Relaxed structures: Fm-3m Na2S(111) on R-3m Al4C3(0001)

4 cells of Na2S(111) on 7 of Al4C3(0001), with [1-10] along [41-50]; the film is strained by −3.8% and −3.8% in the plane and +2.5% along its normal. The learned potential PET-MAD placed the film on the substrate, for up to three pairs of terminations. DFT then relaxed up to 6 Å on each side of the interface, with the rest of the substrate held and the rest of the film rigid, and the same atoms of each slab alone.

The interface (84 Al, 63 C, 40 Na and 20 S atoms), relaxed in r2SCAN+rVV10:
207
Lattice="-1.6652 8.6527 0 -6.6608 -5.7685 0 0 0 56" pbc="T T F"
Al -6.663 -3.85 6.661
Al -4.997 -0.966 6.661
Al -1.667 -0.966 6.661
Al -6.662 1.918 6.661
Al -3.332 1.918 6.661
Al -4.997 4.802 6.661
Al -1.667 4.802 6.661
C -4.997 -2.89 6.898
C -6.663 -0.005 6.898
C -3.332 -0.005 6.898
C -4.997 2.879 6.898
C -1.667 2.879 6.898
C -3.332 5.763 6.898
C -1.667 8.647 6.898
Al -4.994 -2.888 8.839
Al -6.659 -0.004 8.839
Al -3.329 -0.004 8.839
Al -8.324 2.881 8.839
Al -4.994 2.881 8.839
Al -1.663 2.881 8.839
Al -3.329 5.765 8.839
C -6.661 -3.849 9.846
C -4.996 -0.965 9.846
C -1.665 -0.965 9.846
C -6.661 1.919 9.846
C -3.33 1.919 9.846
C -4.996 4.804 9.846
C -1.665 4.804 9.846
Al -6.66 -1.928 10.827
Al -3.329 -1.928 10.827
Al -4.994 0.957 10.827
Al -1.664 0.957 10.827
Al -6.66 3.841 10.827
Al -3.329 3.841 10.827
Al -1.664 6.725 10.827
C -6.661 -1.923 12.737
C -3.33 -1.923 12.737
C -4.996 0.961 12.737
C -1.665 0.961 12.737
C -6.661 3.846 12.737
C -3.33 3.846 12.737
C -1.665 6.73 12.737
Al -6.661 -3.846 13.074
Al -4.996 -0.961 13.074
Al -1.665 -0.961 13.074
Al -6.661 1.923 13.074
Al -3.33 1.923 13.074
Al -4.996 4.807 13.074
Al -1.665 4.807 13.074
Al -6.661 -1.923 14.893
Al -3.33 -1.923 14.893
Al -4.996 0.961 14.893
Al -1.665 0.961 14.893
Al -6.661 3.846 14.893
Al -3.33 3.846 14.893
Al -1.665 6.73 14.893
C -6.661 -3.846 15.23
C -4.996 -0.961 15.23
C -1.665 -0.961 15.23
C -6.661 1.923 15.23
C -3.33 1.923 15.23
C -4.996 4.807 15.23
C -1.665 4.807 15.23
Al -6.661 -3.846 17.142
Al -4.996 -0.961 17.142
Al -1.665 -0.961 17.142
Al -6.661 1.923 17.142
Al -3.33 1.923 17.142
Al -4.996 4.807 17.142
Al -1.665 4.807 17.142
C -6.661 -1.923 18.133
C -3.33 -1.923 18.133
C -4.996 0.961 18.133
C -1.665 0.961 18.133
C -6.661 3.846 18.133
C -3.33 3.846 18.133
C -1.665 6.73 18.133
Al -4.996 -2.884 19.124
Al -6.661 0 19.124
Al -3.33 0 19.124
Al 0 0 19.124
Al -4.996 2.884 19.124
Al -1.665 2.884 19.124
Al -3.33 5.768 19.124
C -4.996 -2.884 21.036
C -6.661 0 21.036
C -3.33 0 21.036
C 0 0 21.036
C -4.996 2.884 21.036
C -1.665 2.884 21.036
C -3.33 5.768 21.036
Al -6.661 -1.923 21.373
Al -3.33 -1.923 21.373
Al -4.996 0.961 21.373
Al -1.665 0.961 21.373
Al -6.661 3.846 21.373
Al -3.33 3.846 21.373
Al -1.665 6.73 21.373
Al -4.996 -2.884 23.192
Al -6.661 0 23.192
Al -3.33 0 23.192
Al 0 0 23.192
Al -4.996 2.884 23.192
Al -1.665 2.884 23.192
Al -3.33 5.768 23.192
C -6.661 -1.923 23.529
C -3.33 -1.923 23.529
C -4.996 0.961 23.529
C -1.665 0.961 23.529
C -6.661 3.846 23.529
C -3.33 3.846 23.529
C -1.665 6.73 23.529
Al -6.65 -1.922 25.436
Al -3.334 -1.932 25.437
Al -4.986 0.939 25.447
Al -1.651 0.982 25.446
Al -3.353 3.849 25.446
Al -6.668 3.853 25.436
Al -1.665 6.73 25.438
C -6.661 -5.758 26.428
C -4.996 -2.884 26.426
C -6.652 -0.005 26.429
C -3.335 0.001 26.437
C -4.994 2.887 26.438
C -1.663 2.881 26.437
C -3.339 5.763 26.428
Al -1.692 -0.966 27.385
Al -6.654 1.95 27.39
Al -1.644 4.787 27.387
Al -6.624 -3.802 27.468
Al -4.979 -1.016 27.47
Al -3.33 1.923 27.454
Al -5.052 4.817 27.465
C -1.69 -1 29.31
C -6.683 1.966 29.318
C -1.62 4.807 29.312
C -6.647 -3.846 29.408
C -5.006 -0.975 29.411
C -3.33 1.921 29.417
C -4.999 4.82 29.404
Al -3.298 5.727 29.448
Al -0.056 -0.005 29.461
Al -6.641 0.051 29.462
Al -3.334 -0.025 29.593
Al -5.011 2.898 29.595
Al -1.645 2.894 29.595
Al -4.993 -2.889 29.959
Na -6.764 -0.945 32.141
Na -7.445 3.195 32.14
Na -4.039 6.298 32.144
Na -3.31 1.892 32.187
S -4.977 -2.915 32.615
S -1.623 -0.014 33.209
S -5.799 1.383 33.21
S -2.502 4.298 33.211
Na -0.768 2.387 34.049
Na -4.145 -0.558 34.05
Na -5.01 3.84 34.053
Na -1.643 6.696 34.197
Na -4.974 -2.917 36.016
Na -1.646 -0.021 35.968
Na -5.793 1.405 35.97
Na -2.483 4.282 35.969
S -4.143 -0.532 36.955
S -0.793 2.376 36.956
S -4.987 3.824 36.955
S -1.642 6.696 37.008
Na -6.638 -0.995 37.964
Na -3.308 1.89 37.964
Na -7.471 3.332 37.964
Na -4.14 6.216 37.964
Na -4.14 -0.514 39.812
Na -0.809 2.37 39.812
Na -4.972 3.812 39.812
Na -1.642 6.696 39.812
S -6.638 -0.995 40.806
S -3.307 1.889 40.806
S -7.47 3.331 40.806
S -4.14 6.216 40.806
Na -4.973 -2.917 41.798
Na -1.642 -0.033 41.798
Na -5.805 1.409 41.798
Na -2.475 4.293 41.798
Na -6.637 -0.995 43.645
Na -3.307 1.889 43.645
Na -7.47 3.331 43.645
Na -4.14 6.215 43.645
S -4.972 -2.918 44.639
S -1.642 -0.034 44.639
S -5.805 1.409 44.639
S -2.475 4.293 44.639
Na -4.141 -0.515 45.627
Na -0.811 2.369 45.627
Na -4.974 3.811 45.627
Na -1.644 6.695 45.627
Na -4.963 -2.916 47.451
Na -1.632 -0.031 47.451
Na -5.795 1.411 47.451
Na -2.465 4.295 47.451
S -4.129 -0.512 48.48
S -0.799 2.372 48.48
S -4.962 3.814 48.48
S -1.632 6.698 48.48
Na -6.631 -0.994 49.418
Na -3.301 1.89 49.418
Na -7.464 3.332 49.418
Na -4.133 6.216 49.418

The strained slab of Fm-3m Na2S(111) alone (40 Na and 20 S atoms), relaxed in r2SCAN+rVV10:
60
Lattice="-1.6652 8.6527 0 -6.6608 -5.7685 0 0 0 30.24" pbc="T T F"
Na -6.633 -1.001 6.513
Na -3.305 1.886 6.517
Na -7.468 3.332 6.513
Na -4.142 6.211 6.513
S -4.969 -2.921 7.456
S -1.639 -0.038 7.455
S -5.803 1.406 7.454
S -2.47 4.29 7.454
Na -4.136 -0.516 8.479
Na -0.808 2.366 8.48
Na -4.97 3.807 8.48
Na -1.64 6.692 8.486
Na -4.972 -2.919 10.301
Na -1.642 -0.034 10.301
Na -5.805 1.407 10.3
Na -2.475 4.291 10.301
S -4.138 -0.515 11.294
S -0.808 2.369 11.294
S -4.97 3.811 11.294
S -1.64 6.696 11.294
Na -6.637 -0.995 12.273
Na -3.307 1.889 12.273
Na -7.47 3.331 12.273
Na -4.139 6.215 12.273
Na -4.139 -0.515 14.121
Na -0.809 2.369 14.121
Na -4.972 3.811 14.121
Na -1.641 6.695 14.121
S -6.637 -0.996 15.115
S -3.307 1.888 15.115
S -7.47 3.33 15.115
S -4.139 6.215 15.115
Na -4.972 -2.918 16.107
Na -1.642 -0.034 16.107
Na -5.805 1.408 16.107
Na -2.474 4.292 16.107
Na -6.637 -0.996 17.955
Na -3.306 1.888 17.955
Na -7.469 3.33 17.955
Na -4.139 6.214 17.955
S -4.972 -2.919 18.949
S -1.641 -0.035 18.949
S -5.804 1.408 18.949
S -2.474 4.292 18.949
Na -4.141 -0.516 19.937
Na -0.811 2.368 19.937
Na -4.973 3.81 19.937
Na -1.643 6.694 19.937
Na -4.962 -2.917 21.76
Na -1.632 -0.032 21.76
Na -5.795 1.41 21.76
Na -2.464 4.294 21.76
S -4.129 -0.513 22.79
S -0.798 2.371 22.79
S -4.961 3.813 22.79
S -1.631 6.698 22.79
Na -6.631 -0.995 23.728
Na -3.3 1.889 23.728
Na -7.463 3.331 23.728
Na -4.133 6.215 23.728
